Relaxed structures: Pm-3m LaAlO3(110) on P21/m Bi2In4S9(100)

3 cells of LaAlO3(110) on 1 of Bi2In4S9(100), with [001] along [010]; the film is strained by +4.0% and +1.4% in the plane and −1.2% along its normal. The learned potential PET-MAD placed the film on the substrate, for up to three pairs of terminations. DFT then relaxed up to 6 Å on each side of the interface, with the rest of the substrate held and the rest of the film rigid, and the same atoms of each slab alone.

The interface (21 Al, 8 Bi, 16 In, 21 La, 63 O and 36 S atoms), relaxed in r2SCAN+rVV10:
165
Lattice="3.9248 0 0 0 16.2439 0 0 0 56" pbc="T T F"
S 2.929 5.551 6.552
S 0.951 9.262 6.891
In 2.913 7.963 7.526
In 0.965 4.949 7.963
S 0.971 2.602 8.668
S 0.975 6.978 9.401
In 2.934 2.28 10.302
S 2.94 15.948 10.279
S 2.946 4.433 11.637
In 0.986 6.021 11.717
Bi 0.983 10.197 11.836
Bi 0.981 15.536 12.089
S 2.945 7.961 12.22
S 2.943 11.99 12.17
S 0.981 1.847 12.306
S 0.981 5.819 14.347
S 2.944 16.067 14.271
S 0.981 9.945 14.404
Bi 2.944 2.405 14.455
Bi 2.944 7.592 14.793
In 2.944 11.81 14.845
S 0.981 13.413 14.951
In 0.981 15.569 16.238
S 0.981 1.923 16.265
S 2.944 4.731 17.443
S 0.981 7.913 17.415
S 2.944 11.232 17.361
S 2.944 15.403 17.879
In 0.981 3.848 18.671
In 0.981 10.101 18.752
In 2.944 6.976 18.914
In 2.944 13.229 18.995
S 0.981 1.673 19.788
S 0.981 12.346 20.223
S 0.981 5.844 20.306
S 2.944 9.163 20.252
In 2.944 1.508 21.429
S 2.944 15.154 21.401
S 2.944 3.663 22.715
In 0.981 5.267 22.822
Bi 0.981 9.485 22.874
Bi 0.981 14.671 23.212
S 2.944 7.131 23.263
S 2.944 11.258 23.32
S 0.981 1.01 23.396
S 2.942 15.25 25.363
S 0.979 5.032 25.535
S 0.98 9.103 25.457
Bi 2.94 1.609 25.554
In 2.944 10.965 25.9
Bi 2.938 6.798 25.95
S 0.98 12.522 26.399
In 0.969 14.962 27.33
S 0.978 1.301 27.357
S 2.931 9.977 28.28
S 2.93 14.673 28.906
S 2.912 6.839 29.231
In 2.92 12.224 29.214
In 0.952 8.447 29.471
S 0.959 12.016 30.686
O 0.954 8.979 31.471
O 0.953 3.74 31.69
O 0.954 14.847 31.659
La 2.916 13.784 32.492
La 2.915 2.784 32.595
O 2.915 5.394 32.742
La 2.916 8.067 32.721
Al 0.954 10.641 32.666
O 2.916 10.637 32.705
O 2.916 0.094 32.777
Al 0.953 5.186 32.778
Al 0.953 16.161 32.846
O 0.953 6.814 33.725
O 0.953 1.488 33.782
O 0.954 12.202 33.803
O 0.954 9.454 34.064
O 0.953 4.156 34.24
O 0.953 14.997 34.216
La 2.914 10.846 35.237
Al 0.953 2.646 35.307
O 2.915 2.632 35.315
O 2.915 7.997 35.27
Al 0.953 8.06 35.296
Al 0.953 13.467 35.274
O 2.915 13.466 35.277
La 2.914 5.333 35.351
La 2.914 16.187 35.367
O 0.953 1.203 36.536
O 0.953 6.617 36.526
O 0.953 12.037 36.53
O 0.953 3.893 36.734
O 0.953 9.318 36.678
O 0.953 14.727 36.719
La 2.915 2.643 37.943
Al 0.953 5.351 37.943
O 2.915 5.351 37.943
La 2.915 8.058 37.943
Al 0.953 10.765 37.943
O 2.915 10.765 37.943
La 2.915 13.473 37.943
Al 0.953 16.18 37.943
O 2.915 16.18 37.943
O 0.953 1.29 39.261
O 0.953 3.997 39.261
O 0.953 6.704 39.261
O 0.953 9.412 39.261
O 0.953 12.119 39.261
O 0.953 14.826 39.261
Al 0.953 2.643 40.579
O 2.915 2.643 40.579
La 2.915 5.351 40.579
Al 0.953 8.058 40.579
O 2.915 8.058 40.579
La 2.915 10.765 40.579
Al 0.953 13.473 40.579
O 2.915 13.473 40.579
La 2.915 16.18 40.579
O 0.953 1.29 41.897
O 0.953 3.997 41.897
O 0.953 6.704 41.897
O 0.953 9.412 41.897
O 0.953 12.119 41.897
O 0.953 14.826 41.897
La 2.915 2.643 43.215
Al 0.953 5.351 43.215
O 2.915 5.351 43.215
La 2.915 8.058 43.215
Al 0.953 10.765 43.215
O 2.915 10.765 43.215
La 2.915 13.473 43.215
Al 0.953 16.18 43.215
O 2.915 16.18 43.215
O 0.954 3.877 44.419
O 0.954 9.291 44.419
O 0.954 14.706 44.419
O 0.954 1.195 44.633
O 0.954 6.61 44.633
O 0.954 12.025 44.633
La 2.912 5.393 45.833
La 2.912 10.807 45.833
La 2.912 16.222 45.833
Al 0.954 2.648 45.86
O 2.915 2.616 45.864
O 2.915 8.031 45.864
Al 0.954 8.063 45.86
O 2.915 13.446 45.864
Al 0.954 13.478 45.86
O 0.955 4.16 46.928
O 0.955 9.574 46.928
O 0.955 14.989 46.928
O 0.954 1.436 47.41
O 0.954 6.85 47.41
O 0.954 12.265 47.41
O 2.914 0.007 48.449
Al 0.954 5.228 48.374
O 2.914 5.421 48.449
Al 0.954 10.642 48.374
O 2.914 10.836 48.449
Al 0.954 16.057 48.374
La 2.915 2.806 48.555
La 2.915 8.221 48.555
La 2.915 13.636 48.555
O 0.952 3.76 49.474
O 0.952 9.175 49.474
O 0.952 14.589 49.474

The strained slab of Pm-3m LaAlO3(110) alone (21 Al, 21 La and 63 O atoms), relaxed in r2SCAN+rVV10:
105
Lattice="3.9248 0 0 0 16.2439 0 0 0 32" pbc="T T F"
O 0.946 3.778 7.109
O 0.946 9.193 7.109
O 0.946 14.607 7.109
La 2.909 2.796 8.01
La 2.909 8.21 8.01
La 2.909 13.625 8.01
O 2.909 0.042 8.115
O 2.909 5.456 8.115
O 2.909 10.871 8.115
Al 0.947 5.239 8.197
Al 0.946 10.653 8.197
Al 0.947 16.068 8.197
O 0.946 1.456 9.155
O 0.946 6.871 9.155
O 0.946 12.285 9.155
O 0.946 4.186 9.648
O 0.946 9.601 9.648
O 0.946 15.016 9.648
O 2.909 2.636 10.698
Al 0.946 2.668 10.712
La 2.909 5.405 10.741
Al 0.947 8.083 10.712
O 2.909 8.051 10.698
La 2.909 10.819 10.742
Al 0.946 13.497 10.712
O 2.909 13.465 10.698
La 2.909 16.234 10.742
O 0.946 1.212 11.937
O 0.946 6.627 11.937
O 0.946 12.042 11.937
O 0.946 3.896 12.153
O 0.946 9.311 12.153
O 0.946 14.725 12.153
La 2.909 2.663 13.365
Al 0.946 5.37 13.365
O 2.909 5.37 13.365
La 2.909 8.077 13.365
Al 0.946 10.785 13.365
O 2.909 10.785 13.365
La 2.909 13.492 13.365
Al 0.946 16.199 13.365
O 2.909 16.199 13.365
O 0.946 1.309 14.683
O 0.946 4.016 14.683
O 0.946 6.724 14.683
O 0.946 9.431 14.683
O 0.946 12.138 14.683
O 0.946 14.846 14.683
Al 0.946 2.663 16.001
O 2.909 2.663 16.001
La 2.909 5.37 16.001
Al 0.946 8.077 16.001
O 2.909 8.077 16.001
La 2.909 10.785 16.001
Al 0.946 13.492 16.001
O 2.909 13.492 16.001
La 2.909 16.199 16.001
O 0.946 1.309 17.319
O 0.946 4.016 17.319
O 0.946 6.724 17.319
O 0.946 9.431 17.319
O 0.946 12.138 17.319
O 0.946 14.846 17.319
La 2.909 2.663 18.637
Al 0.946 5.37 18.637
O 2.909 5.37 18.637
La 2.909 8.077 18.637
Al 0.946 10.785 18.637
O 2.909 10.785 18.637
La 2.909 13.492 18.637
Al 0.946 16.199 18.637
O 2.909 16.199 18.637
O 0.948 3.896 19.841
O 0.948 9.31 19.841
O 0.948 14.725 19.841
O 0.948 1.215 20.055
O 0.948 6.629 20.055
O 0.948 12.044 20.055
O 2.909 2.636 21.286
Al 0.948 2.668 21.282
La 2.906 5.412 21.255
Al 0.948 8.082 21.282
O 2.909 8.05 21.286
La 2.906 10.827 21.255
Al 0.948 13.497 21.282
O 2.909 13.465 21.286
La 2.906 16.241 21.255
O 0.949 4.179 22.35
O 0.949 9.594 22.35
O 0.949 15.008 22.35
O 0.948 1.455 22.832
O 0.948 6.87 22.832
O 0.948 12.284 22.832
Al 0.948 5.247 23.796
Al 0.948 10.662 23.796
Al 0.948 16.076 23.796
O 2.908 0.026 23.871
O 2.908 5.441 23.871
O 2.908 10.855 23.871
La 2.909 2.826 23.977
La 2.909 8.24 23.977
La 2.909 13.655 23.977
O 0.946 3.78 24.895
O 0.946 9.194 24.895
O 0.946 14.609 24.895
